Relaxed structures: Pm-3m ScRh3(111) on Pm-3m TiIr3(111)

1 cell of ScRh3(111) on 1 of TiIr3(111), with [01-1] along [10-1]; the film is strained by −1.3% and −1.3% in the plane and +0.9% along its normal. The learned potential PET-MAD placed the film on the substrate, for up to three pairs of terminations. DFT then relaxed up to 6 Å on each side of the interface, with the rest of the substrate held and the rest of the film rigid, and the same atoms of each slab alone.

The interface (18 Ir, 18 Rh, 6 Sc and 6 Ti atoms), relaxed in r2SCAN+rVV10:
48
Lattice="5.4317 0 0 -2.7159 4.704 0 0 0 38.4" pbc="T T F"
Ir -0.001 1.583 6.915
Ir -1.341 3.908 6.915
Ir 1.342 3.908 6.915
Ti 2.719 1.567 7.013
Ti -0.005 3.139 9.03
Ir 1.356 0.784 9.087
Ir 4.077 0.782 9.086
Ir 2.717 3.139 9.086
Ti 0 0 11.306
Ir 2.716 0 11.306
Ir -1.358 2.352 11.306
Ir 1.358 2.352 11.306
Ir 0.003 1.563 13.518
Ti 2.717 1.567 13.515
Ir -1.362 3.922 13.522
Ir 1.363 3.919 13.518
Ir 1.36 0.78 15.743
Ir 4.073 0.783 15.741
Ti 0.004 3.132 15.727
Ir 2.718 3.133 15.742
Ir -1.333 2.358 17.934
Ir 1.343 2.358 17.932
Ti -2.71 4.698 17.948
Ir 0.005 4.676 17.934
Rh 0.005 1.533 20.167
Sc 2.722 1.561 20.209
Rh -1.369 3.922 20.164
Rh 1.387 3.927 20.167
Rh 1.361 0.777 22.448
Sc 0.005 3.129 22.428
Rh 2.72 3.129 22.448
Rh 4.079 0.777 22.453
Rh -1.354 2.346 24.706
Rh 1.358 2.346 24.703
Rh 0.003 4.696 24.706
Sc 2.719 4.697 24.71
Rh 0.003 1.561 26.968
Sc 2.719 1.561 26.968
Rh -1.354 3.912 26.966
Rh 1.36 3.913 26.968
Rh 1.351 0.771 29.222
Rh 4.086 0.77 29.223
Sc -0.001 3.129 29.189
Rh 2.717 3.141 29.224
Rh -1.351 2.351 31.406
Rh 1.352 2.352 31.403
Rh 0.002 4.692 31.406
Sc 2.717 4.7 31.498

The strained slab of Pm-3m ScRh3(111) alone (18 Rh and 6 Sc atoms), relaxed in r2SCAN+rVV10:
24
Lattice="5.4317 0 0 -2.7159 4.704 0 0 0 25.6" pbc="T T F"
Sc 2.716 1.56 7.141
Rh 0 1.572 7.233
Rh -1.345 3.905 7.229
Rh 1.348 3.906 7.233
Rh 1.363 0.786 9.41
Rh 4.052 0.789 9.411
Sc -0.007 3.133 9.444
Rh 2.71 3.119 9.41
Rh 1.348 2.349 11.657
Rh 4.068 2.348 11.661
Rh -0.007 4.697 11.661
Sc 2.711 4.699 11.678
Rh -0.004 1.561 13.932
Sc 2.711 1.561 13.932
Rh -1.361 3.912 13.931
Rh 1.353 3.912 13.932
Rh 1.343 0.77 16.186
Rh 4.078 0.77 16.187
Sc -0.008 3.129 16.153
Rh 2.71 3.14 16.188
Rh 1.345 2.352 18.367
Rh 4.074 2.35 18.37
Rh -0.006 4.691 18.37
Sc 2.71 4.699 18.462
